Relaxed structures from a DFT study of O on P's site at the intrinsic stacking fault on (111) in GaP (F-43m)

They can include metastable forms, forms that only their symmetry keeps from distorting, and reference structures, such as a clean host or a free molecule. Many lattices were held, and may come from another functional. Learned potentials proposed many of the starting structures, and made any amorphous part.

A periodic cell with the fault and a point defect at one site (96 Ga, 1 O and 95 P atoms, charge +1), relaxed in r2SCAN:
192
Lattice="11.5961 -6.695 0 0 13.3901 0 0 0 25.2799" pbc="T T T"
P 5.802 -3.35 2.347
P 9.658 -3.344 2.348
P 3.871 -0.002 2.336
P 7.735 -0.001 2.347
P 9.661 3.345 2.348
P 1.933 3.354 2.336
P 5.805 3.351 2.348
P 0 6.7 2.348
P 3.867 6.7 2.347
P 7.727 6.694 2.348
P 11.591 6.692 2.336
P 1.933 10.037 2.348
Ga 1.933 -1.116 3.095
Ga 5.805 -1.119 3.127
Ga 9.669 -1.113 3.14
Ga 0 2.232 3.095
Ga 3.867 2.233 3.096
Ga 7.731 2.226 3.14
Ga 11.592 2.235 3.14
Ga 1.933 5.587 3.127
Ga 5.794 5.582 3.14
Ga 9.658 5.576 3.127
Ga 3.871 8.93 3.14
Ga 7.732 8.921 3.14
P 11.568 -4.447 5.496
P 5.804 -1.119 5.497
P 9.669 -1.116 5.513
P 3.894 2.248 5.497
P 7.728 2.227 5.513
P 11.594 2.236 5.513
P 1.933 5.586 5.497
P 5.793 5.579 5.513
P 9.658 5.576 5.497
P 3.868 8.932 5.513
P 7.734 8.923 5.513
P 1.933 12.241 5.496
Ga 1.933 1.116 5.948
Ga 3.887 -2.231 6.304
Ga 7.735 -2.234 6.295
Ga 5.808 1.097 6.305
Ga 9.664 1.116 6.308
Ga 0.012 4.482 6.304
Ga 3.854 4.481 6.305
Ga 7.727 4.461 6.295
Ga 11.575 4.464 6.305
Ga 1.933 7.816 6.296
Ga 5.798 7.811 6.308
Ga 9.654 7.792 6.305
P 9.769 -5.569 8.663
P 7.714 -2.222 8.656
P 3.803 -2.145 8.663
P 5.691 1.126 8.664
P 9.663 1.116 8.672
P 0.044 4.366 8.663
P 3.82 4.366 8.664
P 7.747 4.473 8.656
P 1.932 7.792 8.657
P 5.798 7.811 8.672
P 0.062 11.245 8.663
O 1.932 1.115 9.019
Ga 9.65 -3.34 9.45
Ga 5.81 3.355 9.45
Ga 1.933 10.028 9.45
Ga 5.761 -3.308 9.458
Ga 7.678 0.012 9.458
Ga 0.214 0.123 9.468
Ga 3.651 0.123 9.469
Ga 1.932 3.1 9.469
Ga 9.7 3.387 9.458
Ga 0.016 6.644 9.458
Ga 3.85 6.643 9.458
Ga 7.783 6.707 9.458
P 5.788 -3.341 11.827
P 9.655 -3.343 11.823
P 0.034 0.019 11.832
P 3.83 0.02 11.832
P 7.719 0.005 11.827
P 1.932 3.308 11.832
P 5.806 3.352 11.823
P 9.673 3.354 11.827
P 0.001 6.683 11.827
P 3.864 6.683 11.827
P 7.742 6.7 11.827
P 1.932 10.033 11.823
Ga 9.672 -5.572 12.619
Ga 7.723 -2.227 12.626
Ga 11.594 -2.243 12.619
Ga 5.789 1.123 12.619
Ga 9.663 1.116 12.617
Ga 3.867 4.452 12.619
Ga 7.738 4.468 12.626
Ga 1.932 7.802 12.626
Ga 5.798 7.811 12.617
Ga 0.01 11.162 12.619
Ga 3.854 11.162 12.619
Ga 1.931 1.115 12.705
P 9.668 -5.58 14.995
P 3.864 -2.227 14.995
P 7.731 -2.232 14.998
P 5.794 1.115 14.995
P 9.664 1.116 14.992
P 0.003 4.46 14.995
P 3.862 4.46 14.995
P 7.731 4.463 14.998
P 1.933 7.811 14.998
P 5.798 7.811 14.992
P 0.001 11.163 14.995
P 1.933 1.116 15.054
Ga 5.797 -3.347 15.787
Ga 9.666 -3.348 15.788
Ga 3.873 -0.004 15.808
Ga 7.73 0.001 15.787
Ga 5.797 3.347 15.788
Ga 9.665 3.348 15.787
Ga 1.933 3.356 15.808
Ga 0 6.694 15.787
Ga 3.866 6.694 15.787
Ga 7.732 6.696 15.787
Ga 11.589 6.691 15.808
Ga 1.933 10.045 15.788
P 5.798 -3.347 18.153
P 9.664 -3.347 18.153
P 3.869 -0.002 18.168
P 7.731 0.001 18.153
P 5.799 3.348 18.153
P 9.664 3.348 18.153
P 1.933 3.352 18.168
P 0 6.695 18.153
P 3.866 6.695 18.153
P 7.731 6.696 18.153
P 11.593 6.693 18.168
P 1.933 10.043 18.153
Ga 7.731 -4.463 18.941
Ga 11.594 -4.462 18.947
Ga 5.803 -1.118 18.948
Ga 9.664 -1.115 18.941
Ga 3.868 2.233 18.947
Ga 7.732 2.232 18.941
Ga 1.933 5.584 18.948
Ga 5.799 5.58 18.941
Ga 9.66 5.577 18.948
Ga 0 8.927 18.941
Ga 3.866 8.927 18.941
Ga 1.933 12.272 18.947
P 7.731 -4.463 21.31
P 1.933 -1.117 21.314
P 5.801 -1.117 21.315
P 9.663 -1.115 21.31
P -0.001 2.233 21.314
P 3.867 2.233 21.314
P 7.732 2.232 21.31
P 1.933 5.582 21.315
P 5.799 5.58 21.31
P 9.662 5.578 21.315
P 0.001 8.926 21.31
P 3.866 8.926 21.309
Ga 9.662 -5.579 22.097
Ga 3.867 -2.233 22.097
Ga 7.733 -2.232 22.099
Ga 1.933 1.116 22.094
Ga 5.801 1.116 22.097
Ga 9.664 1.116 22.096
Ga 0 4.466 22.097
Ga 3.867 4.465 22.097
Ga 7.729 4.463 22.099
Ga 1.933 7.814 22.099
Ga 5.799 7.811 22.096
Ga 0 11.157 22.097
P 9.661 -5.579 24.468
P 3.867 -2.234 24.468
P 7.732 -2.231 24.47
P 1.933 1.116 24.465
P 5.802 1.116 24.468
P 9.664 1.116 24.467
P -0.001 4.466 24.468
P 3.868 4.466 24.468
P 7.731 4.463 24.47
P 1.933 7.812 24.47
P 5.799 7.811 24.467
P -0.001 11.156 24.468
Ga -0.001 -0.001 25.242
Ga 3.868 0 25.241
Ga 1.933 3.35 25.242
Ga 5.801 -3.349 25.255
Ga 9.664 -3.347 25.252
Ga 7.734 0 25.255
Ga 5.798 3.348 25.252
Ga 9.662 3.346 25.255
Ga 0 6.698 25.255
Ga 3.867 6.698 25.255
Ga 7.729 6.695 25.255
Ga 1.933 10.043 25.252

A periodic cell with the fault and a point defect at one site (96 Ga, 1 O and 95 P atoms, charge +1), relaxed in r2SCAN:
192
Lattice="11.5961 -6.695 0 0 13.3901 0 0 0 25.2799" pbc="T T T"
Ga 9.68 -3.352 0.006
Ga 1.937 10.059 0.006
P 9.672 3.352 2.347
P 7.739 6.701 2.347
P 9.698 -3.357 2.389
P 5.81 -3.344 2.354
P 0.012 0.007 2.368
P 3.873 0.006 2.365
P 7.741 0.001 2.353
P 5.798 3.348 2.369
P 1.942 3.352 2.365
P 0.009 6.704 2.354
P 3.871 6.704 2.353
P 1.942 10.077 2.389
Ga 7.744 -4.46 3.138
Ga 5.81 -1.114 3.139
Ga 9.677 -1.112 3.139
Ga 7.742 2.235 3.131
Ga 1.94 5.588 3.139
Ga 5.807 5.588 3.131
Ga 9.669 5.583 3.127
Ga 0.01 8.937 3.138
Ga 3.875 8.937 3.139
Ga 1.943 -1.072 3.194
Ga 0.043 2.218 3.194
Ga 3.862 2.23 3.157
P 7.747 -4.457 5.51
P 5.804 -1.111 5.508
P 9.675 -1.11 5.509
P 3.883 2.242 5.543
P 7.754 2.238 5.501
P 1.94 5.582 5.508
P 5.815 5.597 5.501
P 9.668 5.582 5.498
P 0.014 8.938 5.51
P 3.876 8.933 5.509
P 1.948 -1.048 5.605
P 0.066 2.211 5.605
Ga 9.68 -5.583 6.273
Ga 3.871 -2.231 6.296
Ga 7.739 -2.223 6.287
Ga 5.828 1.126 6.28
Ga 9.679 1.12 6.295
Ga 0.003 4.468 6.296
Ga 3.89 4.485 6.28
Ga 7.737 4.467 6.286
Ga 1.944 7.814 6.287
Ga 5.81 7.823 6.295
Ga 0.005 11.175 6.273
Ga 2.021 1.167 6.529
O 2.243 1.295 8.546
P 9.63 -5.561 8.647
P 5.777 1.136 8.639
P 3.872 4.436 8.639
P -0.001 11.12 8.647
P 7.724 -2.236 8.654
P 3.807 -2.142 8.655
P 9.667 1.071 8.663
P 0.049 4.368 8.655
P 7.739 4.469 8.654
P 1.925 7.807 8.654
P 5.761 7.836 8.663
Ga 3.729 0.167 9.335
Ga 2.009 3.146 9.335
Ga 5.813 3.356 9.443
Ga 5.762 -3.296 9.462
Ga 9.661 -3.334 9.472
Ga 7.701 -0.014 9.459
Ga 9.639 3.305 9.47
Ga 0.026 6.639 9.462
Ga 3.838 6.677 9.459
Ga 7.682 6.696 9.47
Ga 1.942 10.034 9.472
Ga 11.283 6.515 9.587
P 3.805 0.025 11.74
P 1.924 3.283 11.74
P 9.642 -3.352 11.836
P 7.701 -0.009 11.828
P 11.583 -0.021 11.83
P 5.793 3.345 11.815
P 9.644 3.328 11.839
P 3.843 6.674 11.828
P 7.704 6.689 11.839
P 1.918 10.026 11.836
P 5.773 10.042 11.83
P 11.573 6.682 11.876
Ga 3.841 -2.214 12.596
Ga 7.705 -2.235 12.635
Ga 5.759 1.112 12.596
Ga 9.642 1.091 12.632
Ga 0.003 4.434 12.596
Ga 3.842 4.431 12.596
Ga 11.579 4.422 12.648
Ga 7.715 4.454 12.64
Ga 1.917 7.791 12.635
Ga 5.766 7.805 12.632
Ga 9.619 7.817 12.648
Ga 1.935 1.117 12.652
P 3.851 -2.224 14.978
P 7.718 -2.241 15.005
P 1.913 1.105 15.013
P 5.774 1.104 14.978
P 9.648 1.102 15.004
P -0.001 4.447 14.978
P 3.843 4.448 14.978
P 7.715 4.454 15.009
P 11.579 4.452 15.014
P 1.919 7.804 15.005
P 5.779 7.805 15.004
P 9.645 7.802 15.014
Ga 9.658 -3.35 15.793
Ga 3.854 -0.007 15.801
Ga 7.709 -0.007 15.791
Ga 11.585 -0.015 15.791
Ga 1.921 3.341 15.8
Ga 5.775 3.334 15.784
Ga 9.645 3.333 15.803
Ga 3.848 6.68 15.791
Ga 7.709 6.686 15.803
Ga 11.576 6.684 15.806
Ga 1.928 10.039 15.793
Ga 5.779 10.041 15.791
P 9.657 -3.35 18.157
P 3.858 -0.005 18.163
P 7.718 -0.004 18.157
P 11.588 -0.009 18.157
P 1.925 3.343 18.163
P 5.786 3.341 18.151
P 9.653 3.341 18.166
P 3.855 6.686 18.157
P 7.72 6.69 18.166
P 11.586 6.689 18.168
P 1.927 10.039 18.157
P 5.786 10.039 18.157
Ga 9.654 -1.119 18.949
Ga 11.591 2.225 18.947
Ga 3.858 8.92 18.949
Ga 7.723 8.925 18.947
Ga 11.588 -4.466 18.953
Ga 5.791 -1.122 18.956
Ga 3.858 2.228 18.953
Ga 7.718 2.226 18.95
Ga 1.924 5.576 18.956
Ga 5.787 5.571 18.95
Ga 9.653 5.573 18.957
Ga 1.926 12.269 18.953
P 11.594 -4.464 21.32
P 5.798 -1.12 21.325
P 9.661 -1.118 21.318
P 3.863 2.23 21.321
P 7.725 2.229 21.318
P 11.595 2.231 21.317
P 1.929 5.581 21.326
P 5.793 5.575 21.318
P 9.66 5.577 21.325
P 3.863 8.925 21.317
P 7.73 8.926 21.317
P 1.931 12.273 21.32
Ga 9.663 -5.579 22.11
Ga 7.734 -2.236 22.115
Ga 11.593 -2.232 22.111
Ga 1.931 1.115 22.108
Ga 5.795 1.113 22.112
Ga 9.661 1.115 22.104
Ga 3.862 4.462 22.112
Ga 7.725 4.46 22.109
Ga 1.931 7.816 22.115
Ga 5.797 7.809 22.104
Ga 0 11.157 22.11
Ga 3.863 11.156 22.111
P 9.67 -5.578 24.481
P 3.87 -2.229 24.482
P 7.744 -2.236 24.488
P 1.937 1.118 24.479
P 5.8 1.116 24.483
P 9.666 1.117 24.473
P 0.004 4.466 24.482
P 3.866 4.465 24.483
P 7.729 4.462 24.48
P 1.935 7.825 24.488
P 5.801 7.813 24.473
P 0.005 11.163 24.481
Ga 5.805 -3.347 25.263
Ga 0.008 0.004 25.27
Ga 3.867 0.002 25.269
Ga 7.736 0 25.263
Ga 1.935 3.348 25.269
Ga 5.796 3.346 25.273
Ga 9.667 3.349 25.258
Ga 0.004 6.701 25.263
Ga 3.868 6.7 25.263
Ga 7.734 6.697 25.258

A periodic cell with the fault and a point defect at one site (96 Ga, 1 O and 95 P atoms, charge +1), relaxed in r2SCAN:
192
Lattice="11.5961 -6.695 0 0 13.3901 0 0 0 25.2799" pbc="T T T"
Ga 9.673 -3.353 0.004
Ga 5.786 3.342 0.003
Ga 1.931 10.056 0.003
P 9.681 -3.358 2.386
P 5.8 -3.348 2.354
P -0.001 0.001 2.365
P 3.864 0.001 2.365
P 7.733 -0.001 2.353
P 11.595 0.005 2.354
P 1.931 3.348 2.365
P 5.776 3.338 2.385
P 9.657 3.348 2.354
P 3.862 6.7 2.354
P 7.725 6.694 2.354
P 1.93 10.067 2.386
Ga 5.801 -1.117 3.137
Ga 9.666 -1.115 3.142
Ga 7.726 2.229 3.141
Ga 11.592 2.237 3.141
Ga 1.931 5.585 3.137
Ga 5.791 5.581 3.141
Ga 9.658 5.579 3.137
Ga 3.866 8.932 3.141
Ga 7.731 8.924 3.142
Ga 1.931 -1.082 3.178
Ga 0.027 2.216 3.178
Ga 3.835 2.216 3.177
P 5.796 -1.113 5.506
P 9.662 -1.112 5.512
P 7.729 2.233 5.512
P 11.592 2.233 5.512
P 1.931 5.58 5.506
P 5.796 5.583 5.512
P 9.662 5.582 5.506
P 3.864 8.928 5.512
P 7.728 8.927 5.513
P 1.93 -1.079 5.586
P 0.028 2.216 5.586
P 3.833 2.217 5.585
Ga 3.867 -2.233 6.292
Ga 7.728 -2.229 6.288
Ga 11.593 -2.225 6.293
Ga 5.801 1.117 6.291
Ga 9.661 1.118 6.303
Ga 3.865 4.471 6.292
Ga 7.73 4.466 6.288
Ga 11.59 4.461 6.292
Ga 1.931 7.811 6.289
Ga 5.796 7.813 6.304
Ga 9.656 7.812 6.293
Ga 1.93 1.118 6.498
P 9.733 -5.563 8.654
P 3.813 -2.173 8.653
P 7.717 -2.223 8.653
O 1.928 1.12 8.677
P 5.722 1.133 8.652
P 9.66 1.118 8.67
P 0.022 4.396 8.654
P 3.838 4.395 8.653
P 7.74 4.473 8.653
P 1.93 7.799 8.653
P 5.796 7.814 8.67
P 0.046 11.217 8.653
Ga 0.149 0.09 9.402
Ga 3.71 0.09 9.401
Ga 1.93 3.174 9.401
Ga 5.774 -3.314 9.463
Ga 9.648 -3.338 9.453
Ga 7.69 0.006 9.462
Ga 5.809 3.358 9.453
Ga 9.682 3.381 9.463
Ga 0.013 6.664 9.463
Ga 3.847 6.664 9.463
Ga 7.765 6.701 9.463
Ga 1.93 10.029 9.454
P 5.788 -3.339 11.83
P 9.65 -3.339 11.823
P 0.044 0.028 11.784
P 3.816 0.03 11.783
P 7.718 0.006 11.829
P 1.931 3.297 11.784
P 5.807 3.356 11.822
P 9.67 3.355 11.83
P -0.001 6.686 11.83
P 3.862 6.687 11.829
P 7.739 6.701 11.83
P 1.931 10.032 11.823
Ga 9.676 -5.571 12.605
Ga 3.851 -2.219 12.604
Ga 7.72 -2.225 12.633
Ga 5.781 1.124 12.604
Ga 9.661 1.117 12.625
Ga 0 4.449 12.604
Ga 3.862 4.449 12.604
Ga 7.738 4.47 12.633
Ga 1.931 7.802 12.632
Ga 5.796 7.813 12.625
Ga 0.01 11.17 12.605
Ga 1.93 1.118 12.687
P 9.671 -5.582 14.985
P 3.863 -2.221 14.984
P 7.731 -2.231 15.002
P 1.931 1.117 15.039
P 5.787 1.113 14.984
P 9.662 1.118 14.999
P 0.006 4.46 14.984
P 3.856 4.459 14.984
P 7.727 4.464 15.002
P 1.931 7.814 15.002
P 5.796 7.813 14.999
P -0.001 11.17 14.984
Ga 5.794 -3.343 15.789
Ga 9.668 -3.349 15.785
Ga 3.87 -0.002 15.807
Ga 7.726 0.003 15.789
Ga 5.79 3.345 15.784
Ga 1.931 3.356 15.807
Ga 9.665 3.352 15.79
Ga -0.001 6.693 15.789
Ga 3.863 6.692 15.789
Ga 7.733 6.698 15.79
Ga 11.589 6.693 15.808
Ga 1.931 10.052 15.785
P 5.794 -3.346 18.156
P 9.664 -3.348 18.151
P 3.867 -0.001 18.169
P 7.727 0.002 18.156
P 11.595 -0.001 18.156
P 5.795 3.347 18.151
P 1.931 3.351 18.169
P 9.664 3.35 18.156
P 3.863 6.693 18.156
P 7.731 6.697 18.156
P 11.592 6.694 18.169
P 1.931 10.045 18.152
Ga 7.73 -4.461 18.945
Ga 9.661 -1.116 18.945
Ga 7.729 2.234 18.945
Ga 5.797 5.579 18.945
Ga 0 8.928 18.945
Ga 3.863 8.927 18.946
Ga 11.593 -4.461 18.953
Ga 5.8 -1.117 18.957
Ga 3.866 2.233 18.953
Ga 1.931 5.584 18.957
Ga 9.659 5.578 18.957
Ga 1.931 12.273 18.953
P 7.731 -4.463 21.315
P 11.594 -4.463 21.321
P 1.932 -1.116 21.321
P 5.801 -1.118 21.326
P 9.663 -1.117 21.315
P 3.865 2.232 21.321
P 7.728 2.232 21.315
P 1.931 5.584 21.326
P 5.796 5.578 21.315
P 9.659 5.577 21.327
P -0.001 8.928 21.315
P 3.864 8.928 21.316
Ga 9.662 -5.579 22.111
Ga 3.864 -2.232 22.11
Ga 7.736 -2.235 22.113
Ga 11.594 -2.231 22.11
Ga 1.932 1.116 22.107
Ga 5.797 1.116 22.11
Ga 9.662 1.116 22.102
Ga 3.864 4.464 22.11
Ga 7.724 4.461 22.113
Ga 1.931 7.818 22.114
Ga 5.797 7.811 22.103
Ga -0.001 11.158 22.11
P 9.663 -5.58 24.483
P 3.865 -2.231 24.483
P 7.739 -2.237 24.487
P 1.932 1.116 24.478
P 5.797 1.115 24.482
P 9.662 1.117 24.473
P 0 4.464 24.483
P 3.863 4.463 24.482
P 7.72 4.458 24.487
P 11.594 4.465 24.483
P 1.931 7.822 24.487
P 5.796 7.811 24.473
Ga 5.8 -3.348 25.263
Ga 0.001 0.002 25.267
Ga 3.863 0.001 25.267
Ga 7.732 -0.001 25.263
Ga 1.931 3.345 25.267
Ga 9.659 3.347 25.263
Ga -0.001 6.698 25.263
Ga 3.863 6.698 25.263
Ga 7.727 6.694 25.263

A periodic cell with the fault and a point defect at one site (96 Ga, 1 O and 95 P atoms, charge +1), relaxed in r2SCAN:
192
Lattice="11.5961 -6.695 0 0 13.3901 0 0 0 25.2799" pbc="T T T"
P 5.796 -3.346 2.338
P 9.664 -3.346 2.346
P 3.869 -0.001 2.346
P 7.732 -0.001 2.344
P 1.934 3.349 2.346
P 5.803 3.349 2.338
P 9.663 3.345 2.346
P 0.001 6.69 2.338
P 3.867 6.694 2.344
P 7.73 6.694 2.346
P 1.935 10.04 2.346
P 0.001 -0.001 2.353
Ga 7.729 -4.462 3.128
Ga 1.936 -1.117 3.133
Ga 5.8 -1.117 3.133
Ga 9.665 -1.115 3.133
Ga 0.001 2.233 3.133
Ga 3.87 2.233 3.128
Ga 7.731 2.231 3.133
Ga 1.934 5.58 3.133
Ga 5.798 5.578 3.133
Ga 9.663 5.578 3.133
Ga 0.001 8.923 3.128
Ga 3.868 8.926 3.133
P 7.73 -4.463 5.497
P 1.935 -1.117 5.501
P 5.8 -1.116 5.501
P 9.664 -1.116 5.501
P 0.001 2.233 5.501
P 3.869 2.233 5.497
P 7.732 2.231 5.501
P 1.934 5.579 5.501
P 5.799 5.579 5.5
P 9.664 5.578 5.501
P 0.001 8.924 5.497
P 3.867 8.926 5.501
Ga 9.663 -5.579 6.281
Ga 3.868 -2.233 6.286
Ga 7.732 -2.232 6.286
Ga 1.936 1.116 6.281
Ga 5.8 1.116 6.286
Ga 9.665 1.115 6.286
Ga 0.001 4.465 6.286
Ga 3.867 4.463 6.286
Ga 7.731 4.462 6.285
Ga 1.934 7.81 6.286
Ga 5.799 7.811 6.286
Ga 0.001 11.156 6.281
P 9.662 -5.578 8.652
P 3.869 -2.233 8.655
P 7.731 -2.231 8.656
P 1.936 1.117 8.652
P 5.8 1.116 8.656
P 9.664 1.114 8.656
P 0.001 4.466 8.655
P 3.867 4.465 8.655
P 7.729 4.462 8.655
P 1.934 7.809 8.656
P 5.797 7.811 8.655
P 0.001 11.155 8.652
Ga 5.801 -3.349 9.448
Ga 9.664 -3.345 9.44
Ga 0.001 0 9.426
Ga 3.869 -0.001 9.44
Ga 7.732 0 9.449
Ga 5.797 3.346 9.448
Ga 9.662 3.346 9.44
Ga 1.934 3.35 9.44
Ga 0.001 6.698 9.448
Ga 3.866 6.695 9.449
Ga 7.729 6.694 9.44
Ga 1.936 10.041 9.44
P 5.801 -3.349 11.832
P 9.663 -3.34 11.824
P 0 0 11.817
P 3.872 -0.003 11.824
P 7.731 0 11.834
P 5.795 3.346 11.832
P 9.658 3.344 11.825
P 1.933 3.355 11.824
P 0 6.699 11.832
P 3.866 6.695 11.833
P 7.724 6.692 11.824
P 1.939 10.039 11.824
Ga 9.655 -5.574 12.584
Ga 3.868 -2.233 12.619
Ga 7.73 -2.23 12.629
Ga 1.941 1.121 12.584
Ga 5.799 1.116 12.629
Ga 9.662 1.115 12.629
Ga 0 4.467 12.619
Ga 3.866 4.465 12.629
Ga 7.728 4.462 12.619
Ga 1.934 7.81 12.629
Ga 5.797 7.811 12.629
Ga 0 11.149 12.584
P 9.628 -5.559 14.994
P 3.873 -2.236 14.999
P 7.736 -2.232 15.012
P 1.967 1.136 14.993
P 5.794 1.112 15.012
P 9.662 1.121 15.012
P 0 4.473 14.999
P 3.86 4.463 15.012
P 7.723 4.459 14.999
P 1.934 7.816 15.012
P 5.801 7.808 15.012
P 0 11.119 14.993
Ga 0 0.001 15.407
Ga 5.804 -3.351 15.801
Ga 9.675 -3.328 15.808
Ga 3.876 -0.019 15.808
Ga 7.731 0.001 15.807
Ga 5.792 3.344 15.801
Ga 9.641 3.348 15.808
Ga 1.921 3.367 15.808
Ga 0 6.703 15.801
Ga 3.865 6.695 15.807
Ga 7.719 6.676 15.808
Ga 1.955 10.043 15.808
P 9.707 -3.442 18.166
P 5.784 -3.339 18.163
P 3.76 0.009 18.166
P 7.73 0 18.171
P 1.888 3.252 18.166
P 5.811 3.355 18.162
P 9.723 3.433 18.166
P 0 6.679 18.163
P 3.865 6.695 18.17
P 7.835 6.704 18.166
P 1.872 10.128 18.166
O 11.594 -6.695 18.525
Ga 7.721 -4.458 18.951
Ga 9.677 -1.166 18.954
Ga 5.748 -1.103 18.954
Ga 1.718 -0.992 18.962
Ga -0.001 1.986 18.962
Ga 3.875 2.237 18.951
Ga 7.767 2.269 18.954
Ga 1.919 5.529 18.953
Ga 5.848 5.592 18.954
Ga 9.876 5.702 18.962
Ga 0 8.916 18.951
Ga 3.829 8.963 18.954
P 7.731 -4.464 21.316
P 1.898 -1.096 21.315
P 5.79 -1.109 21.312
P 9.662 -1.127 21.312
P 0 2.192 21.316
P 3.865 2.231 21.316
P 7.741 2.235 21.312
P 1.935 5.568 21.311
P 5.806 5.586 21.312
P 9.698 5.599 21.316
P 0 8.927 21.316
P 3.855 8.93 21.312
Ga 9.658 -5.577 22.135
Ga 3.854 -2.225 22.083
Ga 7.724 -2.233 22.104
Ga 1.938 1.119 22.135
Ga 5.801 1.122 22.104
Ga 9.668 1.11 22.104
Ga 0 4.449 22.083
Ga 3.873 4.462 22.104
Ga 7.743 4.47 22.084
Ga 1.928 7.805 22.104
Ga 5.796 7.817 22.104
Ga 0 11.152 22.135
P 9.662 -5.578 24.489
P 3.856 -2.227 24.453
P 7.728 -2.231 24.467
P 1.936 1.117 24.489
P 5.802 1.118 24.467
P 9.665 1.111 24.467
P 0.001 4.451 24.453
P 3.87 4.464 24.467
P 7.741 4.468 24.454
P 1.932 7.806 24.467
P 5.796 7.813 24.467
P 0.001 11.155 24.489
Ga 5.791 -3.344 25.25
Ga 9.662 -3.343 25.262
Ga 0.001 -0.001 25.27
Ga 3.872 -0.001 25.262
Ga 7.732 -0.001 25.259
Ga 9.661 3.342 25.262
Ga 1.936 3.352 25.262
Ga 5.806 3.351 25.251
Ga 0.001 6.686 25.251
Ga 3.866 6.694 25.259
Ga 7.726 6.694 25.262
Ga 1.937 10.038 25.262
